Relaxed structures: Fm-3m Al(100) on R-3m LiCoO2(10-14)

4 cells of Al(100) on 2 of LiCoO2(10-14), with [01-1] along [1-210]; the film is strained by +0.3% and −0.3% in the plane and +0.2% along its normal. The learned potential PET-MAD placed the film on the substrate, for up to three pairs of terminations. DFT then relaxed up to 6 Å on each side of the interface, with the rest of the substrate held and the rest of the film rigid, and the same atoms of each slab alone.

The interface (Al24Co18Li18O36), relaxed in r2SCAN+rVV10:
96
Lattice="5.6061 0 0 0 5.641 0 0 0 40.96" pbc="T T F"
Li 0.001 0.209 6.505
Li 2.804 0.209 6.505
O 1.403 1.705 6.507
O 4.207 1.705 6.507
Co 0.001 2.945 6.61
Co 2.804 2.945 6.61
O 1.403 4.269 6.624
O 4.206 4.269 6.624
O 0 3.083 8.436
O 2.803 3.083 8.436
Li 1.399 1.497 8.514
Li 4.202 1.497 8.514
Co 1.402 4.366 8.544
Co 4.205 4.366 8.544
O 0.001 0.011 8.639
O 2.804 0.011 8.639
Co 0 0.104 10.547
Co 2.803 0.104 10.547
Li 0 2.925 10.547
Li 2.803 2.925 10.547
O 1.401 4.445 10.47
O 4.205 4.445 10.47
O 1.401 1.405 10.624
O 4.205 1.405 10.624
O 0 0.197 12.459
O 2.803 0.197 12.459
Co 1.401 1.497 12.535
Co 4.205 1.497 12.535
Li 1.401 4.318 12.535
Li 4.205 4.318 12.535
O 0 2.798 12.612
O 2.803 2.798 12.612
O 1.401 1.59 14.447
O 4.205 1.59 14.447
Li 0 0.07 14.524
Li 2.803 0.07 14.524
Co 0 2.89 14.524
Co 2.803 2.89 14.524
O 1.401 4.191 14.6
O 4.205 4.191 14.6
O 0 2.983 16.435
O 2.803 2.983 16.435
Li 1.401 1.462 16.512
Li 4.205 1.462 16.512
Co 1.401 4.283 16.512
Co 4.205 4.283 16.512
O 0 5.584 16.589
O 2.803 5.584 16.589
O 1.402 4.376 18.414
O 4.205 4.375 18.414
Co 0 0.027 18.5
Co 2.804 0.027 18.5
Li 0 2.845 18.507
Li 2.803 2.845 18.507
O 1.402 1.318 18.595
O 4.205 1.318 18.595
O 0.001 0.108 20.411
O 2.804 0.108 20.411
Li 1.402 4.148 20.446
Li 4.205 4.148 20.446
Co 1.402 1.425 20.492
Co 4.205 1.425 20.492
O 0.001 2.707 20.518
O 2.804 2.707 20.518
Li 0.001 5.548 22.28
Li 2.804 5.548 22.28
O 1.403 1.483 22.498
O 4.206 1.483 22.498
Co 0.002 2.822 22.643
Co 2.805 2.822 22.643
O 1.403 4.164 22.655
O 4.206 4.164 22.655
Al 1.404 1.431 24.41
Al 4.207 1.431 24.41
Al 1.404 4.184 24.486
Al 4.207 4.184 24.486
Al 0.003 0 26.381
Al 2.806 0 26.381
Al 0.004 2.795 26.467
Al 2.807 2.795 26.467
Al 1.406 1.394 28.503
Al 4.209 1.394 28.503
Al 1.405 4.227 28.488
Al 4.209 4.227 28.488
Al 0.004 2.812 30.538
Al 2.807 2.812 30.538
Al 0.004 5.632 30.538
Al 2.807 5.632 30.538
Al 1.403 1.4 32.552
Al 4.206 1.4 32.552
Al 1.403 4.221 32.552
Al 4.206 4.221 32.552
Al 0.002 2.808 34.582
Al 2.805 2.808 34.582
Al 0.002 5.629 34.582
Al 2.805 5.629 34.582

The strained slab of Fm-3m Al(100) alone (Al24), relaxed in r2SCAN+rVV10:
24
Lattice="5.6061 0 0 0 5.641 0 0 0 24" pbc="T T F"
Al 1.413 1.383 6.856
Al 4.216 1.383 6.856
Al 1.413 4.204 6.856
Al 4.216 4.204 6.856
Al 0.011 2.794 8.883
Al 2.814 2.794 8.883
Al 0.011 5.614 8.883
Al 2.814 5.614 8.883
Al 1.413 1.383 10.949
Al 4.216 1.383 10.949
Al 1.413 4.204 10.949
Al 4.216 4.204 10.949
Al 0.012 2.794 13.011
Al 2.815 2.794 13.011
Al 0.012 5.614 13.011
Al 2.815 5.614 13.011
Al 1.411 1.383 15.025
Al 4.214 1.383 15.025
Al 1.411 4.203 15.025
Al 4.214 4.203 15.025
Al 0.01 2.791 17.055
Al 2.813 2.791 17.055
Al 0.01 5.611 17.055
Al 2.813 5.611 17.055
